Relaxed structures from a DFT study of interstitial O near the interface of Al2O3 on GaN(0001)

They can include metastable forms and reference structures, such as a clean host or a free molecule. Learned potentials proposed many of the starting structures, and made any amorphous part.

A periodic cell (Al104Ga150H8N150O159), relaxed in HSE06:
571
Lattice="11.037 11.47 0 -11.92 11.47 0 -0.3313 -0.3754 23.6772" pbc="T T T"
N -3.616 5.5 0.044
N 0.793 10.091 0.045
N -4.057 16.97 0.045
N 0.35 21.56 0.038
N 2.525 4.005 0.082
N -0.523 4.785 0.129
N -3.179 13.929 0.118
N 8.3 13.928 0.117
N 2.084 15.477 0.086
N -0.964 16.257 0.128
N 0.336 1.689 0.197
N 4.749 6.268 0.173
N -4.517 8.557 0.155
N 6.966 8.558 0.154
N -7.575 9.368 0.187
N 3.911 9.371 0.194
N -5.381 11.645 0.238
N 6.099 11.646 0.24
N -0.104 13.16 0.2
N 4.306 17.738 0.167
N 1.686 7.065 0.258
N -1.431 7.835 0.289
N -2.323 10.891 0.283
N 9.155 10.891 0.281
N 1.242 18.534 0.257
N -1.873 19.303 0.292
Ga -8.936 10.629 0.742
Ga 2.547 10.63 0.746
Ga -6.762 12.956 0.675
Ga 4.72 12.957 0.68
Ga -9.763 13.665 0.705
Ga 1.717 13.666 0.709
Ga -4.565 15.211 0.676
Ga 6.915 15.21 0.675
Ga -1.003 3.01 0.773
Ga 1.226 5.245 0.803
Ga -1.9 6.007 0.801
Ga -4.924 6.753 0.77
Ga 3.484 7.579 0.819
Ga 0.343 8.359 0.836
Ga -5.812 9.831 0.827
Ga 5.673 9.831 0.832
Ga -0.514 11.34 0.801
Ga -1.445 14.481 0.774
Ga -7.61 15.942 0.752
Ga 3.871 15.943 0.753
Ga 0.783 16.716 0.806
Ga -2.342 17.476 0.804
Ga -5.363 18.224 0.772
Ga 3.04 19.046 0.817
Ga -0.099 19.829 0.834
Ga -0.956 22.809 0.799
Ga -2.793 9.085 0.882
Ga 8.687 9.085 0.884
Ga -3.62 12.203 0.853
Ga 7.86 12.202 0.854
N 2.112 2.204 2.675
N -0.976 2.975 2.724
N 4.307 4.493 2.715
N 1.229 5.266 2.744
N -4.949 6.79 2.73
N 6.532 6.79 2.733
N -8.939 10.625 2.707
N 2.542 10.626 2.711
N -0.524 11.378 2.743
N -6.736 12.915 2.666
N 4.745 12.916 2.67
N 1.671 13.675 2.679
N -1.417 14.445 2.725
N -4.524 15.202 2.677
N 6.955 15.201 2.676
N 3.865 15.964 2.715
N 0.786 16.736 2.747
N -0.967 22.847 2.741
N -1.865 6.018 2.752
N 3.438 7.567 2.757
N 0.354 8.334 2.77
N -2.755 9.094 2.806
N 8.724 9.094 2.808
N -5.832 9.858 2.763
N 5.651 9.858 2.768
N -3.632 12.165 2.78
N 7.848 12.164 2.781
N -2.307 17.488 2.754
N 2.995 19.036 2.755
N -0.088 19.804 2.769
Ga -8.488 12.408 3.343
Ga 2.992 12.409 3.346
Ga -6.28 14.688 3.332
Ga 5.199 14.689 3.333
Ga 0.354 1.699 3.36
Ga 2.549 3.978 3.36
Ga -0.536 4.752 3.384
Ga -3.638 5.502 3.356
Ga 4.764 6.276 3.357
Ga 1.674 7.046 3.393
Ga -1.42 7.806 3.389
Ga -4.523 8.571 3.401
Ga 6.958 8.571 3.406
Ga -7.611 9.36 3.37
Ga 3.871 9.361 3.373
Ga 0.797 10.116 3.402
Ga -2.299 10.887 3.397
Ga 9.18 10.886 3.4
Ga -5.412 11.659 3.367
Ga 6.068 11.659 3.37
Ga -0.088 13.17 3.362
Ga -3.193 13.958 3.372
Ga 8.286 13.957 3.372
Ga 2.108 15.449 3.363
Ga -0.978 16.222 3.389
Ga -4.079 16.971 3.36
Ga 4.321 17.746 3.357
Ga 1.231 18.517 3.394
Ga -1.861 19.275 3.39
Ga 0.354 21.585 3.402
N 0.348 1.693 5.318
N 2.541 3.982 5.318
N -0.535 4.748 5.337
N -3.63 5.517 5.308
N 4.76 6.289 5.31
N 1.666 7.042 5.341
N -1.416 7.808 5.339
N -4.513 8.588 5.343
N 6.967 8.588 5.349
N -7.614 9.357 5.321
N 3.868 9.358 5.324
N 0.786 10.107 5.347
N -2.292 10.883 5.345
N 9.185 10.882 5.348
N -5.401 11.653 5.316
N 6.078 11.653 5.319
N -8.496 12.406 5.303
N 2.983 12.408 5.306
N -0.093 13.163 5.32
N -3.179 13.94 5.329
N 8.3 13.94 5.328
N -6.277 14.694 5.294
N 5.202 14.696 5.294
N 2.098 15.453 5.322
N -0.976 16.218 5.343
N -4.07 16.986 5.312
N 4.316 17.761 5.31
N 1.222 18.512 5.341
N -1.857 19.277 5.34
N 0.342 21.576 5.346
Ga 4.315 4.499 5.925
Ga -4.949 6.795 5.944
Ga 6.531 6.794 5.948
Ga -8.047 7.568 5.949
Ga 3.435 7.567 5.948
Ga -6.734 12.918 5.948
Ga 4.746 12.919 5.949
Ga -4.514 15.207 5.95
Ga 6.966 15.209 5.949
Ga 3.873 15.97 5.925
Ga -0.087 -0.083 5.993
Ga 2.104 2.2 5.974
Ga -0.969 2.963 5.978
Ga 1.225 5.258 5.983
Ga -1.868 6.021 5.958
Ga 0.346 8.321 5.982
Ga -2.735 9.094 5.968
Ga 8.747 9.091 5.973
Ga -5.846 9.87 5.954
Ga 5.636 9.871 5.96
Ga -8.934 10.63 5.974
Ga 2.547 10.63 5.975
Ga -0.528 11.387 5.991
Ga -3.631 12.151 5.961
Ga 7.847 12.152 5.964
Ga 1.663 13.672 5.976
Ga -1.41 14.432 5.981
Ga 0.784 16.73 5.988
Ga -2.308 17.493 5.965
Ga -0.097 19.791 5.986
N 2.096 2.199 7.935
N -0.958 2.953 7.94
N -4.063 3.742 7.897
N 4.311 4.51 7.869
N -1.872 6.017 7.906
N -4.94 6.814 7.887
N 6.542 6.811 7.893
N -8.055 7.575 7.897
N 3.431 7.574 7.896
N 0.349 8.313 7.936
N -2.719 9.095 7.916
N -5.852 9.882 7.9
N 5.633 9.883 7.909
N -8.948 10.629 7.922
N 2.537 10.631 7.925
N -11.995 11.376 7.949
N -0.514 11.375 7.949
N -3.626 12.138 7.915
N 7.85 12.141 7.917
N -6.745 12.92 7.894
N 4.735 12.923 7.895
N 1.654 13.671 7.939
N -1.399 14.419 7.944
N -4.507 15.208 7.899
N 3.87 15.982 7.869
N -2.311 17.489 7.915
N -0.095 19.783 7.94
N -3.154 20.56 7.923
N 1.216 5.256 7.952
N 0.776 16.729 7.96
Ga -2.741 2.455 8.536
Ga 2.569 3.976 8.542
Ga -6.713 6.303 8.482
Ga 4.769 6.297 8.486
Ga -4.507 8.617 8.504
Ga 6.979 8.614 8.509
Ga -7.618 9.364 8.537
Ga 3.865 9.362 8.537
Ga -3.184 13.922 8.536
Ga -6.287 14.704 8.501
Ga 5.195 14.708 8.499
Ga 2.129 15.449 8.544
Ga 0.35 1.67 8.629
Ga -0.573 4.75 8.577
Ga -3.636 5.531 8.55
Ga 1.681 7.049 8.559
Ga -1.419 7.787 8.56
Ga -10.689 10.084 8.61
Ga 0.793 10.084 8.606
Ga -2.281 10.88 8.575
Ga 9.193 10.88 8.575
Ga -5.409 11.671 8.55
Ga 6.068 11.676 8.559
Ga -8.498 12.401 8.582
Ga 2.984 12.407 8.582
Ga -0.091 13.137 8.634
Ga -1.014 16.218 8.578
Ga -4.076 16.996 8.552
Ga 1.234 18.526 8.574
Ga -1.854 19.257 8.581
N -6.703 6.326 10.401
N 4.784 6.315 10.409
N -4.5 8.668 10.434
N 6.992 8.662 10.44
N -6.291 14.725 10.427
N 5.196 14.734 10.421
N -2.737 2.461 10.473
N 2.597 3.974 10.504
N -3.666 5.541 10.511
N 1.707 7.019 10.535
N -1.423 7.754 10.504
N -7.631 9.375 10.478
N 3.856 9.372 10.481
N -2.25 10.884 10.529
N 9.215 10.886 10.522
N -5.429 11.716 10.498
N 6.04 11.723 10.511
N -8.521 12.397 10.537
N 2.961 12.408 10.538
N -3.181 13.925 10.472
N 2.159 15.449 10.508
N -4.103 16.999 10.513
N -1.85 19.221 10.535
N 0.345 1.639 10.629
N -0.603 4.75 10.555
N -10.678 10.02 10.575
N 0.813 10.017 10.575
N -0.094 13.099 10.64
N -1.043 16.212 10.552
N 1.253 18.499 10.557
Ga -4.082 3.729 11.043
Ga 1.224 5.216 11.009
Ga -4.531 15.188 11.046
Ga 0.781 16.688 11.005
Ga -1.003 2.935 11.14
Ga 4.373 4.554 11.07
Ga -4.975 6.872 11.059
Ga 6.516 6.865 11.059
Ga -7.992 7.587 11.087
Ga 3.491 7.579 11.08
Ga -2.716 9.103 11.057
Ga 8.774 9.108 11.085
Ga -5.854 9.923 11.059
Ga 5.638 9.917 11.05
Ga -1.449 14.398 11.138
Ga 3.94 16.033 11.063
Ga 2.125 2.214 11.209
Ga 0.335 8.217 11.193
Ga -8.943 10.615 11.206
Ga 2.552 10.623 11.195
Ga -3.637 12.142 11.164
Ga 7.84 12.147 11.165
Ga -6.769 12.989 11.161
Ga 4.706 13.012 11.176
Ga 1.684 13.692 11.209
Ga -0.104 19.708 11.248
Ga -1.947 6.031 11.268
Ga -11.991 11.271 11.291
Ga -0.497 11.253 11.306
Ga -2.386 17.489 11.269
H -3.593 12.107 12.704
H 7.883 12.115 12.704
O 1.113 5.027 12.845
O -4.919 7.398 12.822
O 6.592 7.368 12.824
O 0.656 16.498 12.838
O -7.614 7.505 12.89
O 3.873 7.484 12.885
O -2.442 8.96 12.893
O -6.163 9.999 12.873
O 5.354 9.951 12.87
O -7.105 13.387 12.936
O 4.349 13.498 12.931
O -4.614 14.847 12.87
O 6.89 14.869 12.872
O -7.182 16.23 12.922
O 4.343 16.285 12.898
O -2.846 20.43 12.914
O 0.141 7.766 13.036
O 1.841 2.458 13.053
O -1.082 3.015 13.081
O -2.475 6.133 13.123
O -0.167 10.664 13.134
O -8.931 10.846 13.091
O 2.607 10.916 13.082
O 1.381 13.919 13.063
O -1.544 14.489 13.07
O -2.887 17.603 13.131
O -0.693 22.177 13.087
O -0.218 19.327 13.158
Al -3.369 7.666 13.653
Al -6.328 14.768 13.742
Al 5.185 14.835 13.73
Al -3.774 19.139 13.655
Al 0.513 3.592 13.787
Al 5.306 8.335 13.801
Al -6.205 8.388 13.803
Al 0.035 15.072 13.794
Al -2.749 2.915 13.884
Al 4.005 6.053 13.928
Al 0.828 6.395 13.925
Al 4.204 10.826 13.925
Al -7.323 10.903 13.936
Al -3.211 14.381 13.88
Al 3.582 17.538 13.93
Al 0.39 17.854 13.934
Al -0.967 9.14 13.997
Al -1.355 20.675 14.062
Al 1.192 11.399 14.23
Al -10.359 11.142 14.301
Al 2.412 14.014 14.536
Al -9.101 13.871 14.553
O -3.277 12.81 14.746
O 8.195 12.811 14.743
O -0.3 5.272 14.835
O 2.407 6.207 14.781
O -4.517 8.631 14.846
O 6.969 8.603 14.844
O -0.749 16.719 14.815
O 1.974 17.685 14.764
Al -2.159 5.751 14.908
Al -2.591 17.211 14.915
O 5.09 6.836 15.048
O -7.241 9.429 14.972
O 4.258 9.378 14.968
O -6.397 11.938 15.015
O 5.052 11.935 14.986
O -7.809 15.049 15.008
O 3.683 15.198 15.003
O -6.402 6.882 15.059
O -1.884 7.627 15.082
O -0.081 12.386 15.07
O -2.281 19.096 15.1
O 0.399 0.79 15.16
O -2.507 4.028 15.185
O 0.533 8.896 15.185
O -2.005 10.249 15.19
O 9.433 10.246 15.202
O -8.89 12.218 15.229
O 2.563 12.384 15.226
O -5.272 14.448 15.222
O 6.193 14.46 15.225
O -2.947 15.488 15.18
O 0.258 21.107 15.234
O 1.332 3.15 15.368
Al -1.79 11.985 15.354
Al 9.684 11.971 15.357
O 0.905 14.704 15.37
O 1.261 10.118 15.551
Al -4.905 12.643 15.584
Al 6.553 12.641 15.565
O -3.971 5.944 15.65
O -4.394 17.406 15.666
Al -3.494 9.64 15.918
Al 7.959 9.63 15.928
Al -4.98 7.335 16.12
Al 6.499 7.315 16.122
Al -4.018 4.228 16.296
Al -4.454 15.685 16.294
Al 2.397 6.452 16.541
O -4.201 11.095 16.537
O 7.238 11.087 16.524
Al -7.423 12.302 16.503
Al 4.024 12.331 16.481
Al 1.964 17.965 16.515
Al 0.601 1.96 16.634
Al -0.193 5.047 16.636
Al 0.184 13.454 16.618
Al -0.607 16.514 16.615
Al 4.044 9.145 16.66
Al -7.42 9.154 16.659
Al -7.563 15.413 16.737
Al 3.918 15.473 16.747
O -1.168 1.418 16.838
O -8.913 8.223 16.844
O 2.598 8.161 16.925
O -1.578 12.867 16.855
O 0.299 17.933 16.918
Al 0.526 20.591 16.891
O -1.77 5.841 16.958
O 0.749 6.418 17.013
Al -1.857 7.626 17.034
Al 1.002 9.055 17.001
O -2.193 17.289 16.955
Al -2.303 19.074 17.021
O -3.506 8.288 17.076
O 7.969 8.274 17.076
O -5.767 12.893 17.201
O 5.687 12.893 17.178
O 5.325 8.056 17.344
O -8.101 13.823 17.297
O 3.384 13.876 17.283
O 3.246 5.189 17.428
O -6.158 8.057 17.352
O 3.944 10.756 17.438
O -5.99 15.976 17.379
O 5.493 16.007 17.394
O 2.798 16.714 17.433
O -1.156 20.369 17.436
O -0.062 3.529 17.507
O -0.711 8.918 17.486
O -7.51 10.747 17.46
O -0.489 15.005 17.507
O -2.973 3.823 17.774
O -3.405 15.277 17.77
Al -1.913 2.46 18.018
Al 6.696 11.828 18.048
Al -2.334 13.921 18.019
Al -4.756 11.827 18.064
O 1.064 12.847 18.092
O -10.436 12.859 18.115
O -9.935 9.862 18.478
O 1.574 9.835 18.558
Al -2.418 5.361 18.703
O 8.041 12.651 18.736
Al -2.855 16.818 18.692
O -3.417 12.653 18.752
O -1.781 7.215 19.014
Al -8.615 13.795 18.985
Al 2.869 13.806 18.971
O -2.224 18.684 18.994
Al -6.414 7.687 19.069
Al 5.072 7.681 19.061
Al -1.657 20.775 19.118
Al -1.21 9.302 19.168
O -5.574 10.798 19.241
O 5.891 10.793 19.228
Al -10.403 11.454 19.21
Al 1.09 11.454 19.218
Al -6.026 16.111 19.204
Al 5.452 16.119 19.223
Al 4.07 10.653 19.345
O -0.628 11.017 19.35
O 1.686 15.15 19.342
O -1.086 22.49 19.32
Al 0.298 3.458 19.387
O 2.124 3.669 19.354
Al 2.937 5.307 19.384
O -6.831 6.021 19.441
O 4.654 6.014 19.426
O -7.743 8.818 19.425
O -2.8 10.125 19.383
O 8.67 10.119 19.362
Al -7.395 10.657 19.354
Al -0.136 14.94 19.392
O -1.212 16.428 19.449
Al 2.483 16.798 19.38
O -0.933 2.191 19.508
O -0.773 4.952 19.45
O 1.69 6.633 19.51
O 3.758 8.812 19.454
O -1.351 13.663 19.511
O 1.228 18.12 19.471
O -8.537 12.075 19.599
O 2.947 12.088 19.596
O -3.938 5.206 19.72
Al 1.957 8.429 19.703
Al -2.06 11.974 19.688
Al 9.399 11.969 19.674
O -7.119 14.753 19.68
O 4.363 14.754 19.683
O -4.379 16.668 19.707
Al 1.49 19.923 19.653
Al -0.189 6.653 19.817
Al -0.642 18.136 19.811
O -4.992 8.108 19.946
O 6.493 8.102 19.943
Al -4.375 9.698 19.878
Al 7.096 9.697 19.869
O 0.115 8.483 20.113
O -0.338 19.973 20.081
O -10.347 11.194 21.14
O 1.143 11.199 21.156
O 0.533 3.619 21.315
O 3.06 5.118 21.309
O -7.508 10.626 21.321
O 3.973 10.634 21.324
O 0.097 15.102 21.315
O 2.603 16.603 21.305
O -2.609 12.105 21.419
O 8.862 12.099 21.409
O -5.19 13.575 21.355
O 6.287 13.572 21.356
O -9.448 8.66 21.471
O 2.043 8.658 21.505
O -6.11 16.248 21.537
O 5.365 16.248 21.535
O -2.518 3.856 21.595
O -0.706 6.306 21.559
O -4.248 9.764 21.646
O 7.23 9.763 21.638
O -8.517 13.752 21.552
O 2.962 13.76 21.56
Al -6.684 14.421 21.566
Al 4.795 14.418 21.568
O -2.955 15.329 21.592
O -1.144 17.788 21.554
Al -3.874 5.133 21.66
O -3.463 6.926 21.733
O -1.458 9.266 21.741
Al -8.762 11.926 21.677
Al 2.723 11.932 21.687
Al -4.315 16.601 21.653
O -3.902 18.392 21.729
O -1.899 20.733 21.745
O -6.655 7.648 21.75
O 4.831 7.644 21.757
Al 0.479 9.601 21.777
Al 0.027 21.068 21.766
Al 2.233 3.638 21.869
Al -0.873 4.514 21.922
Al -4.852 8.073 21.895
Al 6.631 8.07 21.89
Al -3.577 13.609 21.908
Al 7.9 13.606 21.907
Al 1.794 15.115 21.875
Al -1.312 15.992 21.922
Al 4.482 5.898 21.988
Al -7.822 9.009 22.008
Al 3.674 9.016 22.015
Al 4.035 17.37 21.98
Al -1.85 7.524 22.139
Al -2.72 10.48 22.141
Al 8.757 10.477 22.139
Al -2.294 18.996 22.143
H -0.016 1.294 22.856
H 1.35 6.718 22.918
H -5.675 11.239 22.896
H 5.803 11.24 22.899
H -0.456 12.764 22.858
H 0.905 18.185 22.916
N -8.829 11.983 23.654
N 2.653 11.986 23.662
N -6.662 14.339 23.657
N 4.818 14.339 23.659
